Relaxed surfaces of VK3O4 (P213)

Miller indices refer to the conventional cell with roughly a = 8.3 Å. A slab's termination, or an adsorbate's site, needn't be the most stable one. Unless it was free, the lattice is the bulk crystal's, which may come from another functional.

A (110) slab (24 K, 32 O and 8 V atoms), relaxed in r2SCAN with the first 26 atoms held:
64
Lattice="8.2672 0 0 0 11.6915 0 0 0 26.8838" pbc="T T F"
K 6.495 2.923 11.564
V 8.153 0 11.819
K 2.164 8.769 11.843
K 3.855 0.394 11.98
K 1.97 3.06 11.98
V 0.114 5.685 11.98
O 7.401 7.07 11.98
K 5.906 9.185 11.98
O 6.498 0.208 12.243
O 1.769 6.108 12.189
K 4.412 5.846 12.374
O 0.866 0 13.205
O 7.934 4.622 13.258
O 3.801 9.992 13.626
O 4.999 2.923 13.679
K 0.279 8.769 14.509
O 2.365 2.714 14.641
O 5.902 8.506 14.695
K 7.989 2.529 14.903
K 1.772 5.43 14.903
O 3.268 7.544 14.903
V 4.247 8.93 14.903
K 6.104 11.555 14.903
K 6.297 5.846 15.04
V 4.02 2.923 15.064
K 2.361 0 15.32
O 2.986 3.67 8.085
O 5.484 8.859 8.302
O 5.744 2.865 8.636
O 2.537 8.519 8.634
K 0.363 2.95 8.677
K 5.78 0.044 9.111
K 1.923 11.227 9.117
V 4.1 2.987 9.166
K 5.916 5.608 9.152
K 7.958 8.31 9.274
V 4.112 8.721 9.307
K 2.401 5.853 9.431
O 3.554 1.443 9.668
O 4.026 10.141 10.273
O 8.223 4.902 10.435
O 4.379 7.404 10.381
O 4.13 4.052 10.535
O 0.326 1.282 10.754
O 0.068 10.214 10.936
O 4.202 4.401 15.948
O 4.46 1.641 16.13
O 8.264 10.563 16.349
O 4.089 9.712 16.449
O 0.245 7.21 16.503
O 8.159 4.473 16.611
O 7.688 1.479 17.216
K 6.534 8.761 17.453
V 8.246 5.893 17.576
K 3.824 6.304 17.61
K 1.782 9.006 17.732
V 8.234 11.628 17.718
K 1.646 2.879 17.773
K 6.056 3.387 17.766
O 1.61 0.058 18.248
K 4.496 11.664 18.206
O 6.671 6.096 18.25
O 1.351 5.756 18.581
O 7.119 10.944 18.799

A (111) slab (36 K, 48 O and 12 V atoms), relaxed in r2SCAN with the first 36 atoms held:
96
Lattice="11.6915 0 0 5.8458 10.1252 0 0 0 30.5225" pbc="T T F"
K 3.317 1.46 12.553
K 8.769 2.142 12.553
K 5.452 6.523 12.553
K 11.692 6.75 13.196
K 12.108 3.135 13.737
K 8.352 8.197 13.737
K 14.614 8.918 13.737
O 6.861 0.827 13.865
O 3.131 3.77 13.865
O 7.545 5.528 13.865
O 1.486 0.617 14.293
O 10.414 0.978 14.293
O 5.637 8.53 14.293
K 5.846 3.375 14.417
O 9.993 4.356 14.601
O 14.614 6.476 14.601
O 10.467 9.418 14.601
V 0 0 14.903
V 6.007 0.093 15.166
V 2.923 4.877 15.166
V 8.608 5.156 15.166
O 13.128 4.507 15.951
O 9.031 6.627 15.951
O 12.915 9.116 15.951
K 8.632 1.608 16.238
K 2.923 1.846 16.238
K 5.983 6.671 16.238
O 5.584 1.324 16.292
O 7.753 4.174 16.292
O 4.2 4.628 16.292
K 11.692 6.75 16.461
O 0 0 16.6
K 11.298 3.148 17.326
K 15.008 8.21 17.326
K 8.769 8.893 17.326
K 5.846 3.375 17.969
K 9.527 4.781 8.265
K 14.479 5.86 8.265
K 11.069 9.609 8.265
O 12.383 4.273 8.863
O 9.201 7.39 8.863
O 13.491 8.587 8.863
K 8.402 1.414 9.008
K 2.869 2.142 9.008
K 6.266 6.569 9.008
O 5.771 1.744 9.267
O 7.296 4.125 9.267
O 4.471 4.256 9.267
V 5.846 3.375 9.843
K 11.692 6.75 9.778
O 10.204 2.94 10.084
O 15.735 7.367 10.084
O 9.135 9.943 10.084
V 11.786 3.544 10.329
V 8.868 8.271 10.329
V 14.421 8.435 10.329
O 12.875 2.375 10.933
O 7.311 7.912 10.933
O 14.888 9.963 10.933
O 5.846 3.375 11.531
O 11.671 4.796 11.478
O 10.01 7.745 11.478
O 13.394 7.709 11.478
K 0 0 11.65
K 14.511 5.063 11.685
K 8.821 5.152 11.685
K 11.743 10.035 11.685
O 8.911 0.194 18.667
O 1.558 2.311 18.667
K 14.29 4.897 18.667
K 8.787 5.426 18.667
O 7.068 7.621 18.667
K 11.997 9.927 18.667
O 11.541 5.166 18.903
O 13.139 7.412 18.903
O 10.395 7.673 18.903
O 3.653 0.562 18.972
O 9.378 2.883 18.972
O 4.506 6.68 18.972
K 0 0 19.197
V 11.692 6.75 19.558
V 8.816 1.496 19.791
V 2.733 1.742 19.791
V 5.988 6.887 19.791
O 7.182 1.676 20.224
O 3.706 3.067 20.224
O 6.649 5.382 20.224
K 11.48 3.391 20.764
K 14.706 8.246 20.764
K 8.888 8.613 20.764
O 1.895 0.998 21.109
O 9.88 1.142 21.109
O 5.762 7.985 21.109
O 11.692 6.75 21.237
K 5.846 3.375 21.548
K 0 0 22.505

A (221) slab (48 K, 64 O and 16 V atoms), relaxed in r2SCAN with the first 55 atoms held:
128
Lattice="11.6915 0 0 5.8458 17.5373 0 0 0 28.7036" pbc="T T F"
K 17.143 17.275 12.099
O 6.861 4.357 12.156
V 8.608 8.876 12.23
V 2.923 8.608 12.306
O 5.846 14.048 12.257
O 10.414 4.619 12.527
K 8.769 2.365 12.587
O 1.486 4.271 12.625
O 9.031 10.506 12.585
K 5.846 0.131 12.656
K 2.507 1.671 12.783
K 5.983 10.626 12.849
K 11.692 10.763 13.043
O 11.483 2.142 13.228
O 13.128 8.466 13.162
O 4.621 3.081 13.281
K 8.769 13.06 13.291
V 11.692 3.844 13.38
O 4.2 8.674 13.457
K 15.008 12.403 13.477
V 6.007 4.004 13.608
O 7.753 8.237 13.581
O 7.545 16.675 13.632
O 8.769 0.25 14.082
O 14.823 14.983 14.111
K 8.632 5.754 14.227
K 2.923 5.983 14.162
K 12.108 14.337 14.161
O 5.584 5.495 14.356
O 7.07 3.158 14.664
K 5.846 14.753 14.75
O 9.993 15.747 14.659
K 11.298 7.532 14.855
O 6.861 12.151 14.912
O 11.692 4.305 15.013
V 8.608 16.67 14.986
V 14.614 16.402 15.062
O 3.185 0.763 15.341
K 8.769 10.159 15.342
O 10.414 12.413 15.283
K 5.846 7.926 15.412
O 13.178 12.066 15.381
K 14.198 9.465 15.539
K 11.828 0.883 15.605
K 5.846 1.02 15.798
O 13.128 16.26 15.918
K 2.923 3.317 16.047
O 11.483 9.937 15.983
O 4.621 10.875 16.037
V 11.692 11.638 16.136
K 9.163 2.66 16.233
O 15.892 16.469 16.213
O 7.753 16.032 16.336
O 13.391 6.932 16.388
V 6.007 11.799 16.364
O 7.913 0.598 8.08
K 14.567 15.623 8.216
O 9.034 17.235 8.45
K 9.446 14.57 8.478
K 6.341 16.43 8.743
O 2.725 2.544 9.169
O 12.439 14.216 9.186
K 11.679 16.956 9.175
V 8.702 1.096 9.498
V 2.943 0.923 9.646
O 10.174 0.227 9.669
O 8.945 2.795 9.663
O 7.251 14.153 9.826
K 5.103 9.435 9.894
K 14.509 12.215 9.92
O 16.133 14.41 9.857
K 11.687 2.555 10.163
K 6.089 2.715 10.21
K 8.33 11.471 10.2
O 5.628 11.925 10.441
O 1.551 0.451 10.532
O 10.202 13.228 10.633
V 5.794 13.641 10.609
O 4.276 0.864 10.729
K 8.829 5.358 10.71
O 7.647 0.613 10.781
V 11.764 13.917 10.757
O 7.448 8.91 10.925
K 3.41 4.417 11.035
O 3.212 7.2 11.334
O 14.7 10.037 11.365
O 11.575 15.437 11.503
K 12.117 6.62 11.556
K 8.798 15.751 11.576
O 12.835 12.99 11.725
K 14.445 15.704 11.666
O 9.918 7.858 11.858
K 5.869 6.991 12.213
O 9.153 7.702 16.269
O 8.867 5.07 17
K 8.608 13.23 17.041
K 6.167 4.786 17.106
O 5.567 13.281 17.124
O 4.319 6.647 17.172
O 7.074 10.923 17.349
K 11.284 15.351 17.369
O 0.95 2.442 17.511
K 11.71 4.979 17.454
K 14.662 12.468 17.468
V 8.865 6.686 17.619
O 11.726 12.196 17.736
O 4.612 2.577 17.813
V 2.753 7.013 17.752
O 7.36 2.138 17.936
K 5.79 15.781 18.105
K 2.901 0.534 18.164
O 7.319 6.963 18.259
O 14.438 8.635 18.295
K 11.661 8.888 18.318
K 14.32 17.364 18.352
K 5.534 8.832 18.504
O 5.601 0.103 18.659
O 10.884 0.672 18.723
V 5.867 1.818 18.737
O 10.124 6.82 18.803
V 11.89 2.039 19.027
O 2.184 5.91 18.955
O 11.002 3.418 19.57
K 8.446 3.86 19.62
K 3.329 3.639 19.915
O 1.481 1.669 20.064
O 5.899 2.537 20.248
K 11.758 5.682 20.48

A (100) slab (24 K, 32 O and 8 V atoms), relaxed in r2SCAN with the first 30 atoms held:
64
Lattice="8.2672 0 0 0 8.2672 0 0 0 31.9006" pbc="T T F"
K 2.361 2.361 12.111
O 3.801 8.229 12.115
O 7.401 4.999 13.018
O 8.229 2.365 13.551
K 0.279 7.989 13.605
V 4.247 0.114 13.77
O 1.769 4.466 13.846
O 5.902 7.934 13.921
V 0.114 4.02 13.997
O 4.096 1.769 14.216
K 4.412 4.412 14.162
O 3.268 7.401 14.749
K 6.495 1.772 15.656
O 7.934 4.172 15.652
K 1.97 2.164 15.853
K 6.297 6.297 16.047
O 0.333 0.038 16.248
K 1.772 5.906 16.245
O 4.999 3.268 17.151
K 3.855 0.279 17.739
O 4.172 5.902 17.684
V 8.153 8.153 17.903
O 2.365 3.801 17.979
O 6.498 0.333 18.055
V 4.02 4.247 18.131
K 7.989 3.855 18.296
O 0.038 6.498 18.35
O 0.866 0.866 18.883
O 4.466 4.096 19.786
K 5.906 6.495 19.79
K 1.907 5.668 7.943
K 6.211 6.06 8.128
O 1.084 8.222 8.235
O 5.621 3.604 9.127
K 8.232 2.677 9.192
O 2.753 3.328 9.335
O 6.768 0.129 9.428
O 3.993 5.851 9.36
K 3.487 0.524 9.491
V 0.117 7.831 9.591
O 0.083 6.104 9.691
V 4.171 4.184 9.817
O 0.822 0.277 10.978
O 4.299 4.113 11.521
K 5.95 6.484 11.506
K 2.139 6.092 11.729
K 6.18 2.076 11.853
K 2.087 6.21 20.047
K 6.128 1.958 20.172
K 2.317 2.35 20.395
O 3.968 8.247 20.38
O 7.445 4.411 20.923
V 4.096 0.05 22.084
O 8.184 1.97 22.21
V 8.151 3.698 22.31
K 4.781 4.658 22.41
O 4.274 1.718 22.54
O 1.499 4.263 22.472
O 5.514 7.461 22.565
K 0.035 6.811 22.709
O 2.646 7.737 22.774
O 7.183 4.088 23.665
K 2.056 1.926 23.772
K 6.361 1.535 23.958
